Relaxed surfaces of SnSe (Pnma)

Miller indices refer to the conventional cell with roughly a = 11.6 Å, b = 4.2 Å, c = 4.5 Å. A slab's termination, or an adsorbate's site, needn't be the most stable one. Unless it was free, the lattice is the bulk crystal's, which may come from another functional.

A (201) slab (12 Se and 12 Sn atoms), relaxed in r2SCAN+rVV10:
24
Lattice="4.1212 0 0 0 14.7192 0 0 0 23.6506" pbc="T T F"
Se 1.03 8.3 7.086
Se 3.091 11.561 7.384
Sn 1.03 5.562 7.599
Sn 3.091 0.878 8.573
Sn 1.03 12.84 8.627
Sn 3.091 9.14 8.67
Se 1.03 2.582 9.09
Se 3.091 5.896 9.398
Se 1.03 11.189 10.784
Sn 1.03 7.941 11.206
Se 3.091 14.568 11.161
Sn 3.091 3.875 11.263
Sn 1.03 1.327 12.388
Sn 3.091 11.981 12.445
Se 1.03 5.354 12.49
Se 3.091 8.732 12.867
Se 1.03 14.026 14.253
Se 3.091 2.62 14.561
Sn 3.091 7.081 15.024
Sn 1.03 10.782 14.981
Sn 1.03 4.324 15.078
Sn 3.091 14.359 16.052
Se 1.03 8.361 16.267
Se 3.091 11.622 16.564

A (211) slab (16 Se and 16 Sn atoms), relaxed in r2SCAN+rVV10 with the first 12 atoms held:
32
Lattice="6.1587 0 0 -0.6431 13.0534 0 0 0 24.7881" pbc="T T F"
Sn 4.017 3.941 10.689
Se 0.003 0.345 10.965
Se 1.283 4.086 11.118
Sn 3.428 0.49 11.395
Sn 0.937 6.632 12.119
Se 4.363 6.195 12.239
Se -0.319 9.852 12.549
Sn 3.106 9.416 12.669
Sn 1.259 2.504 13.393
Se 2.761 11.962 13.67
Se 4.684 2.649 13.823
Sn 0.027 12.106 14.099
Se 5.46 12.551 7.233
Sn 2.674 12.443 7.397
Sn 0.856 5.108 8.449
Se 4.298 5.472 8.416
Se 2.975 1.807 8.482
Sn 0.261 1.767 8.624
Se 1.226 7.58 9.555
Sn -0.335 11.04 9.594
Sn 3.984 7.741 9.879
Se 2.453 11.243 9.883
Se 1.591 4.805 14.905
Sn 0.06 8.307 14.909
Sn 4.379 5.008 15.194
Se 2.818 8.467 15.233
Sn 4.426 1.227 16.164
Se 1.712 1.187 16.306
Sn 3.188 10.939 16.339
Se -0.255 10.576 16.373
Sn 1.37 3.605 17.391
Se 4.742 3.497 17.555

A (001) slab (12 Se and 12 Sn atoms), relaxed in r2SCAN+rVV10:
24
Lattice="4.1212 0 0 0 11.5271 0 0 0 29.2347" pbc="T T F"
Sn 1.03 10.784 7.553
Se 1.03 1.661 8.779
Se 3.091 9.781 9.075
Sn 3.091 6.95 9.486
Sn 3.091 1.312 10.581
Se 3.091 4.034 11.055
Se 1.03 7.384 11.235
Sn 1.03 10.172 11.715
Sn 1.03 4.361 12.868
Se 1.03 1.646 13.413
Se 3.091 9.773 13.51
Sn 3.091 7.063 14.026
Sn 3.091 1.3 15.209
Se 3.091 4.01 15.724
Se 1.03 7.409 15.822
Sn 1.03 10.124 16.366
Sn 1.03 4.408 17.519
Se 1.03 1.621 17.999
Se 3.091 9.797 18.18
Sn 3.091 7.075 18.653
Sn 3.091 1.187 19.749
Se 3.091 4.017 20.16
Se 1.03 7.424 20.456
Sn 1.03 5.021 21.682

A (111) slab (16 Se and 16 Sn atoms), relaxed in r2SCAN+rVV10 with the first 16 atoms held:
32
Lattice="6.1587 0 0 2.7578 11.927 0 0 0 24.6295" pbc="T T F"
Sn 4.017 5.598 10.1
Se 7.442 5.836 10.485
Se 5.84 11.777 10.571
Sn 3.106 11.379 10.788
Sn 7.096 8.543 10.882
Se 4.363 8.145 11.099
Se 6.162 2.159 11.184
Sn 3.428 2.397 11.57
Sn 1.259 4.812 13.06
Se 4.684 5.05 13.445
Se 3.082 10.991 13.531
Sn 6.507 10.593 13.747
Sn 4.338 7.757 13.842
Se 3.404 1.372 14.144
Se 7.763 7.359 14.058
Sn 0.67 1.61 14.53
Se 4.28 6.602 7.556
Se 6.027 0.488 7.743
Sn 6.989 6.17 7.668
Sn 3.314 0.41 7.853
Se 7.366 8.87 8.167
Se 2.934 3.013 8.449
Sn 3.91 9.175 8.377
Sn 6.384 2.963 8.561
Sn 4.461 4.246 16.068
Se 1.753 4.196 16.181
Sn 3.535 9.961 16.253
Se 6.238 10.266 16.462
Sn 7.532 6.799 16.777
Se 4.819 6.72 16.886
Sn 3.857 1.038 16.961
Se 0.407 0.607 17.073

A (311) slab (20 Se and 20 Sn atoms), relaxed in r2SCAN+rVV10 with the first 18 atoms held:
40
Lattice="6.1587 0 0 2.1148 14.7406 0 0 0 27.6739" pbc="T T F"
Sn 4.017 2.451 11.412
Sn 5.543 13.669 11.472
Se 1.283 2.514 11.86
Se 2.439 9.829 11.93
Sn 5.864 9.378 11.968
Se 4.363 4.382 13.349
Sn 0.937 4.833 13.311
Se 5.519 11.697 13.419
Sn 1.259 0.542 13.807
Sn 2.785 11.76 13.867
Se 4.684 0.605 14.255
Se 5.84 7.92 14.325
Sn 3.106 7.469 14.363
Se 1.605 2.473 15.744
Sn 4.338 2.924 15.706
Se 2.761 9.788 15.814
Sn 6.775 13.374 16.202
Sn 6.186 9.851 16.262
Se 2.042 13.469 7.282
Sn 5.443 13.304 7.364
Se 2.967 0.771 8.836
Sn 0.268 0.654 9.031
Sn 0.806 3.917 9.389
Sn 2.431 11.46 9.426
Se 4.259 4.389 9.471
Se 5.247 11.648 9.594
Se 1.176 6.203 10.946
Se 2.161 13.593 11.128
Sn 3.877 6.387 11.26
Sn 6.325 5.915 16.414
Se 3.998 13.449 16.546
Se 2.868 6.099 16.728
Se 4.956 0.654 18.08
Sn 1.613 0.842 18.248
Se 5.943 7.913 18.203
Sn 3.238 8.385 18.285
Sn 3.776 11.648 18.643
Se 7.236 11.531 18.838
Sn 6.874 13.739 20.31
Se 4.116 13.574 20.392

A (311) slab (20 Se and 20 Sn atoms), relaxed in r2SCAN+rVV10 with the first 16 atoms held:
40
Lattice="6.1587 0 0 2.1148 14.7406 0 0 0 26.3149" pbc="T T F"
Sn 0.937 4.833 11.434
Se 4.363 4.382 11.472
Se 5.519 11.697 11.542
Sn 1.259 0.542 11.93
Sn 2.785 11.76 11.99
Se 4.684 0.605 12.378
Se 5.84 7.92 12.448
Sn 3.106 7.469 12.486
Sn 4.338 2.924 13.829
Se 1.605 2.473 13.867
Se 2.761 9.788 13.937
Sn 6.775 13.374 14.325
Sn 6.186 9.851 14.385
Se 3.082 6.011 14.843
Se 4.041 13.437 14.773
Sn 6.507 5.56 14.881
Sn 0.915 4.057 7.521
Se 4.325 4.192 7.616
Se 5.432 11.479 7.741
Sn 2.661 11.375 7.853
Se 1.217 6.257 9.044
Sn 3.961 6.285 9.3
Se 2.303 13.576 9.325
Sn 5.751 13.504 9.455
Sn 4.127 2.248 9.657
Se 1.302 2.533 9.845
Sn 5.819 9.551 9.86
Se 2.453 9.749 10.105
Se 4.991 0.645 16.209
Sn 1.625 0.843 16.455
Se 6.143 7.86 16.47
Sn 3.318 8.145 16.658
Sn 3.808 11.63 16.86
Sn 3.484 4.109 17.014
Se 7.256 11.558 16.99
Se 6.228 4.137 17.271
Sn 6.899 13.759 18.462
Se 4.127 13.655 18.574
Se 3.12 6.201 18.699
Sn 6.53 6.336 18.794

A (331) slab (36 Se and 36 Sn atoms), relaxed in r2SCAN+rVV10 with the first 32 atoms held:
72
Lattice="12.2417 0 0 -1.3874 14.2676 0 0 0 25.5146" pbc="T T F"
Se 7.531 4.486 10.637
Sn 7.147 12.098 10.617
Se 0.717 11.492 10.673
Sn 4.972 0.281 10.874
Sn 1.72 3.941 10.906
Se 4.588 6.997 11.107
Se 10.015 14.003 11.144
Sn 10.399 6.392 11.164
Se 7.531 0.082 11.881
Se 0.717 7.088 11.917
Sn 7.147 7.694 11.861
Sn 3.585 10.145 12.119
Sn 0.333 13.805 12.151
Sn 10.399 1.988 12.408
Se 4.588 2.593 12.352
Se 10.015 9.599 12.388
Sn 7.147 3.29 13.106
Se 6.144 9.946 13.126
Se 0.717 2.684 13.162
Sn 3.585 5.741 13.364
Sn 0.333 9.4 13.395
Se 10.015 5.195 13.633
Se 3.201 12.457 13.597
Sn 9.012 11.851 13.653
Se 6.144 5.542 14.371
Se -0.671 12.548 14.407
Sn 5.76 13.153 14.351
Sn 3.585 1.337 14.609
Sn 0.333 4.996 14.64
Se 3.201 8.053 14.842
Se 10.015 0.791 14.878
Sn 9.012 7.447 14.898
Se 5.939 5.794 7.406
Se -0.912 12.766 7.486
Sn 4.876 13.097 7.595
Sn -0.333 5.737 7.677
Se 7.517 13.32 8.189
Se 2.22 5.972 8.297
Sn 8.336 6.221 8.508
Sn 4.963 8.136 8.515
Sn 11.899 0.786 8.624
Se 5.947 1.404 8.571
Se 11.349 8.338 8.592
Sn 1.428 13.13 8.561
Se 7.531 8.683 9.312
Se 2.171 1.481 9.44
Sn 8.49 1.48 9.502
Sn 4.967 4.516 9.645
Sn 1.628 8.266 9.584
Sn 10.44 10.786 9.756
Se 4.647 11.39 9.775
Se 11.401 4.165 9.91
Se 6.145 1.112 15.604
Se -0.73 8.156 15.739
Sn 5.719 8.76 15.758
Sn 0.338 0.762 15.87
Sn 2.289 11.279 15.931
Sn 9.056 3.798 16.012
Se 3.134 3.797 16.074
Se 8.628 10.862 16.203
Se 11.599 3.874 16.943
Sn 5.647 4.491 16.891
Se 4.81 11.207 16.923
Sn 2.489 6.415 16.953
Sn -1.046 11.41 16.999
Sn 7.823 13.324 17.007
Se 1.697 13.573 17.218
Se 8.642 6.226 17.326
Sn 4.25 13.808 17.838
Sn 11.283 6.448 17.919
Se 4.829 6.779 18.028
Se 10.22 13.751 18.109

A (710) slab (28 Se and 28 Sn atoms), relaxed in r2SCAN+rVV10:
56
Lattice="4.5766 0 0 0 31.0664 0 0 0 27.8135" pbc="T T F"
Sn 0.058 30.431 7.421
Se 2.264 28.85 8.121
Sn 2.21 13.012 8.209
Sn 0.407 26.701 8.814
Se 0.004 11.426 8.895
Sn 1.857 9.27 9.576
Se 4.56 0.617 9.673
Se 2.346 24.979 9.728
Sn 0.498 22.918 10.28
Se 4.493 7.546 10.476
Se 2.294 14.25 10.468
Sn 2.664 30.02 10.662
Sn 1.76 5.48 11.002
Se 4.574 27.857 11.183
Se 2.379 21.154 11.272
Sn 4.174 12.565 11.449
Sn 0.536 19.108 11.776
Se 4.453 3.721 12.018
Se 2.269 10.412 11.953
Sn 2.782 26.032 12.24
Sn 1.731 1.713 12.491
Se 0.061 23.991 12.725
Se 2.411 17.333 12.809
Sn 4.056 8.573 13.007
Sn 0.559 15.32 13.274
Se 2.199 6.539 13.453
Se 4.478 30.963 13.567
Sn 2.822 22.151 13.789
Sn 1.755 28.951 14.024
Se 0.099 20.138 14.246
Se 2.377 13.496 14.361
Sn 4.018 4.715 14.54
Sn 0.52 11.463 14.806
Se 2.166 2.702 15.005
Se 4.516 27.111 15.088
Sn 2.846 18.322 15.323
Sn 1.794 25.07 15.573
Se 0.123 16.314 15.795
Se 2.308 9.624 15.861
Sn 4.04 0.928 16.037
Sn 0.402 7.47 16.365
Se 2.197 29.948 16.542
Se 0.003 23.245 16.631
Sn 2.817 14.556 16.811
Sn 1.912 21.081 17.152
Se 2.282 5.786 17.345
Se 0.084 12.49 17.337
Sn 4.079 28.183 17.533
Se 0.017 19.418 18.14
Se 2.23 26.123 18.085
Sn 2.719 10.765 18.238
Se 4.573 8.609 18.918
Sn 4.169 24.401 19
Sn 2.366 7.023 19.604
Se 2.313 22.252 19.693
Sn 4.519 20.671 20.392

A (221) slab (24 Se and 24 Sn atoms), relaxed in r2SCAN+rVV10 with the first 20 atoms held:
48
Lattice="10.0382 0 0 1.692 12.1242 0 0 0 25.1811" pbc="T T F"
Se 7.646 5.09 10.56
Se 10.579 7.652 10.713
Sn 9.187 1.979 10.844
Sn 7.947 10.916 10.895
Sn 3.897 8.197 11.322
Sn 0.965 5.009 11.374
Se 11.304 11.46 11.505
Se 2.506 1.898 11.658
Se 3.473 5.672 12.346
Se 6.406 8.235 12.499
Sn 5.014 2.562 12.631
Sn 3.774 11.498 12.682
Sn 9.762 8.78 13.109
Sn 6.83 5.592 13.16
Se 7.131 12.043 13.291
Se 8.371 2.481 13.444
Se 9.338 6.255 14.133
Se 2.232 8.817 14.286
Sn 0.841 3.144 14.417
Sn 9.639 12.08 14.468
Se 8.627 6.539 7.172
Sn 7.882 0.615 7.509
Sn 1.107 7.259 8.017
Se 0.573 0.817 8.099
Sn 8.974 4.095 8.194
Se 9.499 10.187 8.167
Se 1.546 4.586 8.701
Se 4.752 7.126 8.929
Sn 3.216 1.213 9.102
Sn 2.023 10.415 9.076
Sn 7.536 7.657 9.473
Se 5.413 10.829 9.842
Se 6.699 1.358 9.906
Sn 4.782 4.699 9.998
Sn 5.689 9.131 15.011
Se 1.364 0.508 15.205
Se 4.412 3.052 15.251
Sn 2.653 6.299 15.399
Sn 4.178 0.46 15.835
Sn 7.192 3.604 15.874
Se 5.252 6.787 16.058
Se 8.33 9.448 16.061
Sn 11.09 9.734 16.578
Sn 8.71 6.811 16.768
Se 7.3 1.076 16.889
Se 10.093 3.709 16.941
Sn 9.965 1.163 17.608
Se 1.224 7.335 17.652

A (121) slab (24 Se and 24 Sn atoms), relaxed in r2SCAN+rVV10 with the first 18 atoms held:
48
Lattice="10.0382 0 0 -4.1731 11.6793 0 0 0 24.9177" pbc="T T F"
Se -0.427 9.021 10.36
Se 4.714 5.681 10.849
Se 2.506 11.53 10.903
Sn 5.138 2.968 11.098
Sn -1.968 6.126 11.535
Sn 2.082 8.878 11.528
Sn 9.187 0.357 11.966
Se 7.646 3.475 12.16
Se 5.439 9.323 12.214
Se 0.54 5.984 12.703
Se 2.506 0.153 12.757
Sn 0.965 3.27 12.952
Sn 3.897 6.429 13.389
Sn -2.091 9.18 13.383
Sn 5.014 0.659 13.82
Se 3.473 3.777 14.015
Se 1.265 9.625 14.069
Se 6.406 6.286 14.558
Se 2.79 5.161 7.18
Se 0.613 11.037 7.263
Sn 3.102 2.57 7.767
Sn 0.794 8.486 7.921
Sn 5.329 5.71 8.142
Sn 3.178 11.424 8.226
Se 5.722 2.969 8.384
Se 3.541 8.722 8.528
Se -3.458 11.294 8.937
Se -1.163 5.434 8.978
Sn 1.676 5.801 9.628
Sn 6.172 8.796 9.606
Sn 8.884 2.863 9.659
Sn -0.875 11.619 9.667
Se 1.655 3.154 10.249
Se 8.497 0.474 14.669
Sn 1.268 0.765 15.259
Sn 6.854 3.688 15.251
Sn -0.193 6.511 15.312
Sn 4.303 9.505 15.29
Se -2.896 9.873 15.939
Se -0.601 4.012 15.981
Se 2.438 6.585 16.389
Se 4.43 0.659 16.533
Sn 2.801 3.882 16.692
Sn 0.65 9.596 16.775
Sn 5.184 6.821 16.996
Sn 7.05 1.057 17.15
Se 5.366 4.27 17.654
Se 3.189 10.146 17.738
